Relaxed structures: Pm-3n Mo3Ge(111) on Fm-3m Ac(111)

1 cell of Mo3Ge(111) on 3 of Ac(111), with [1-10] along [1-21]; the film is strained by −0.7% and −0.7% in the plane and +0.6% along its normal. The learned potential PET-MAD placed the film on the substrate, for up to three pairs of terminations. DFT then relaxed up to 6 Å on each side of the interface, with the rest of the substrate held and the rest of the film rigid, and the same atoms of each slab alone.

The interface (12 Ac, 9 Ge and 27 Mo atoms), relaxed in r2SCAN+rVV10:
48
Lattice="0 6.9286 0 -6.0004 -3.4643 0 0 0 38.4" pbc="T T F"
Ac -4.032 0.014 7.35
Ac -0.032 0.014 7.35
Ac -2.032 3.478 7.35
Ac -4.016 -2.311 10.443
Ac -2.015 1.153 10.443
Ac -0.015 4.617 10.443
Ac -5.989 -1.203 13.627
Ac -4.1 2.279 13.624
Ac -2.072 -1.104 13.656
Ac -2.002 3.402 16.577
Ac -5.997 3.394 17.008
Ac -3.986 -0.077 17.492
Mo -1.773 1.692 19.391
Mo -3.529 4.014 19.383
Mo -0.642 4.368 19.383
Ge -5.978 3.355 20.085
Mo -2.549 -1.027 20.617
Mo -5.491 -0.88 20.619
Mo -3.889 1.594 20.624
Ge -1.977 3.361 21.513
Mo -1.489 0.726 22.128
Mo -5.944 1.628 22.126
Mo -4.498 4.253 22.129
Ge -3.977 -0.107 22.797
Mo -3.492 2.489 23.551
Mo -0.471 2.476 23.553
Mo -1.97 5.103 23.555
Ge -5.976 3.356 24.275
Mo -3.978 -1.839 24.971
Mo -5.477 0.758 24.969
Mo -2.477 0.759 24.97
Ge -1.977 3.357 25.686
Mo -5.987 -1.826 26.403
Mo -4.459 2.49 26.403
Mo -1.486 5.94 26.402
Ge -3.975 -0.106 27.135
Mo -1.976 1.636 27.823
Mo -3.465 4.216 27.819
Mo -0.488 4.217 27.819
Ge -5.975 3.356 28.442
Mo -5.461 -1.038 29.285
Mo -2.426 -0.932 29.287
Mo -4.04 1.647 29.289
Ge -1.971 3.356 29.969
Mo -1.361 0.789 30.548
Mo -4.489 4.111 30.546
Mo -0.067 5.161 30.55
Ge -3.98 -0.106 31.272

The strained slab of Pm-3n Mo3Ge(111) alone (9 Ge and 27 Mo atoms), relaxed in r2SCAN+rVV10:
36
Lattice="0 6.9286 0 -6.0004 -3.4643 0 0 0 25.6" pbc="T T F"
Mo -1.78 1.745 6.84
Mo -3.463 3.996 6.847
Mo -0.681 4.293 6.836
Ge -5.977 3.336 7.347
Mo -2.554 -1.068 8.073
Mo -5.491 -0.877 8.072
Mo -3.855 1.581 8.069
Ge -1.969 3.343 8.974
Mo -1.448 0.688 9.55
Mo -5.931 1.653 9.546
Mo -4.529 4.218 9.555
Ge -3.97 -0.12 10.232
Mo -3.492 2.475 10.981
Mo -0.46 2.45 10.983
Mo -1.958 5.091 10.983
Ge -5.97 3.339 11.718
Mo -3.97 -1.855 12.4
Mo -5.469 0.742 12.399
Mo -2.47 0.743 12.399
Ge -1.969 3.341 13.116
Mo -5.98 -1.841 13.832
Mo -4.452 2.474 13.832
Mo -1.478 5.925 13.831
Ge -3.967 -0.122 14.565
Mo -3.457 4.2 15.248
Mo -0.48 4.202 15.248
Mo -1.969 1.621 15.252
Ge -5.967 3.34 15.871
Mo -5.454 -1.054 16.714
Mo -2.418 -0.947 16.716
Mo -4.032 1.632 16.718
Ge -1.964 3.34 17.398
Mo -1.353 0.773 17.977
Mo -4.482 4.095 17.975
Mo -0.06 5.146 17.979
Ge -3.973 -0.122 18.701

The interface (12 Ac, 9 Ge and 27 Mo atoms), relaxed in r2SCAN+rVV10:
48
Lattice="0 6.9286 0 -6.0004 -3.4643 0 0 0 38.4" pbc="T T F"
Ac -4.032 0.014 7.695
Ac -0.032 0.014 7.695
Ac -2.032 3.478 7.695
Ac -4.016 -2.311 10.788
Ac -2.015 1.153 10.788
Ac -0.015 4.617 10.788
Ac -2.245 -1.255 13.927
Ac -4.253 2.212 13.986
Ac -0.238 2.218 14.009
Ac -4.809 -2.727 17.41
Ac -2.67 0.856 17.417
Ac -0.772 4.106 17.38
Ge -4.827 1.821 19.328
Mo -4.303 -0.871 19.892
Mo -1.452 -0.772 19.881
Mo -2.762 3.599 19.903
Ge -0.831 1.801 20.338
Mo -3.326 0.899 21.246
Mo -4.813 3.579 21.248
Mo -0.381 4.423 21.238
Ge -2.844 5.266 22.048
Mo -5.378 -0.807 22.677
Mo -0.851 0.109 22.677
Mo -2.312 2.657 22.677
Ge -4.849 1.807 23.357
Mo -2.846 0.077 24.115
Mo -4.356 4.407 24.119
Mo -1.347 4.394 24.122
Ge -0.848 1.805 24.823
Mo -4.85 0.073 25.54
Mo -3.349 2.671 25.538
Mo -0.348 6.134 25.538
Ge -2.849 5.269 26.256
Mo -5.325 -2.536 26.962
Mo -2.368 0.923 26.961
Mo -0.854 3.561 26.965
Ge -4.845 1.805 27.709
Mo -4.323 -0.801 28.405
Mo -2.856 3.557 28.409
Mo -1.363 6.118 28.402
Ge -0.845 1.804 28.939
Mo -3.305 0.974 29.85
Mo -4.902 3.554 29.853
Mo -0.332 4.353 29.851
Ge -2.83 5.271 30.637
Mo -5.356 -0.985 31.032
Mo -2.169 2.734 31.039
Mo -1.005 0.2 31.05

The strained slab of Pm-3n Mo3Ge(111) alone (9 Ge and 27 Mo atoms), relaxed in r2SCAN+rVV10:
36
Lattice="0 6.9286 0 -6.0004 -3.4643 0 0 0 25.6" pbc="T T F"
Ge -4.995 1.697 6.866
Mo -4.495 -1.029 7.591
Mo -1.593 -0.837 7.594
Mo -2.898 3.491 7.586
Ge -0.998 1.702 8.164
Mo -3.542 0.749 8.879
Mo -4.91 3.433 8.881
Mo -0.547 4.372 8.876
Ge -2.997 5.159 9.689
Mo -5.522 -0.913 10.337
Mo -0.996 -0.009 10.338
Mo -2.481 2.543 10.335
Ge -5.001 1.697 11.016
Mo -2.995 -0.027 11.762
Mo -4.511 4.294 11.764
Mo -1.495 4.282 11.763
Ge -0.998 1.695 12.481
Mo -5 -0.037 13.198
Mo -3.499 2.561 13.197
Mo -0.499 6.024 13.197
Ge -2.999 5.159 13.914
Mo -5.475 -2.646 14.62
Mo -2.518 0.813 14.619
Mo -1.004 3.451 14.623
Ge -4.995 1.695 15.368
Mo -4.473 -0.911 16.063
Mo -3.006 3.447 16.067
Mo -1.514 6.008 16.061
Ge -0.995 1.694 16.597
Mo -3.456 0.864 17.508
Mo -5.053 3.444 17.511
Mo -0.482 4.243 17.509
Ge -2.981 5.161 18.295
Mo -5.507 -1.095 18.69
Mo -1.155 0.089 18.709
Mo -2.319 2.623 18.697
